Relaxed point defects in AlN (Fm-3m)

Each is one defect in a periodic cell, named by the atoms that it adds and removes. Nearby atoms may have rearranged, and its site needn't be the most stable one. Unless it was free, the lattice is the bulk crystal's, which may come from another functional.

Mn in place of one Al atom (Al38MnN39, charge +1, atomic moments summing to 2.9 μB), loosely relaxed in r2SCAN:
78
Lattice="-6.0568 4.0379 6.0568 -6.0568 -6.0568 4.0379 6.0568 4.0379 6.0568" pbc="T T T"
N -2.015 -2.018 2.01
Al -2.03 -0.002 2.025
N 0.001 -0.002 2.002
Al -4.025 -4.03 4.034
N -4.042 -2.02 4.035
Al -2.02 -2.021 4.029
Al -4.035 0.003 4.034
N -2.012 -0.002 4.034
N -4.039 2.021 4.037
Al -2.018 2.017 4.034
N 0.001 2.009 4.034
Al 2.021 2.017 4.034
Al 0.001 -0.001 4.064
N -4.04 -4.044 6.049
N -6.056 -2.031 6.047
Al -6.056 -4.033 6.063
Al -4.034 -2.025 6.052
N -2.012 -2.02 6.052
Al -6.056 -0.033 6.054
N -4.041 -0.003 6.051
Al -2.02 -0.002 6.057
N 0.001 -0.006 6.062
N -6.056 2.028 6.053
Al -4.025 2.007 6.052
N -2.017 2.022 6.055
Al 0.001 2.016 6.056
N 2.019 2.022 6.055
Al -1.988 4.036 6.053
N -8.075 -2.023 8.076
Al -6.056 -2.026 8.069
N -4.037 -2.023 8.076
Al -2.029 -2.021 8.061
Al -8.076 -0.003 8.071
N -6.056 -0.004 8.062
Al -4.036 -0.003 8.071
N -2.014 -0.005 8.076
Al 0.001 0.008 8.065
Al -6.056 2.006 8.078
N -4.04 2.02 8.067
Al -2.018 2.018 8.072
N 0.001 2.019 8.08
Al 2.02 2.018 8.072
Al -4.025 4.036 8.082
N -2.018 4.038 8.067
Al 0.001 4.041 8.073
N 2.02 4.038 8.067
N -10.105 -2.021 10.09
N -6.056 -2.021 10.09
Al -4.067 -2.021 10.09
N -2.006 -2.021 10.09
N -8.074 -0.007 10.088
Al -6.056 -0.001 10.086
N -4.038 -0.007 10.088
Al -2.03 0.009 10.091
N 0.001 -0.013 10.09
N -6.056 2.022 10.081
Al -4.035 2.017 10.086
N -2.013 2.018 10.092
Al 0.001 2.048 10.088
N -4.043 4.036 10.09
Al -2.02 4.041 10.091
N 0.001 4.046 10.095
Al 0.001 6.049 10.079
N -2.015 6.059 10.094
Al -8.075 -0.001 12.108
N -6.056 0.006 12.107
Al -4.036 -0.001 12.108
N -2.015 -0.006 12.106
Al -6.056 2.017 12.08
N -4.042 2.018 12.109
Al -2.02 2.013 12.109
Al -4.035 4.036 12.113
N -2.013 4.035 12.108
Al -2.03 6.045 12.109
Mn 0.001 8.074 12.111
N -6.056 2.017 14.139
Al -4.026 2.017 14.118
N -4.04 4.033 14.133
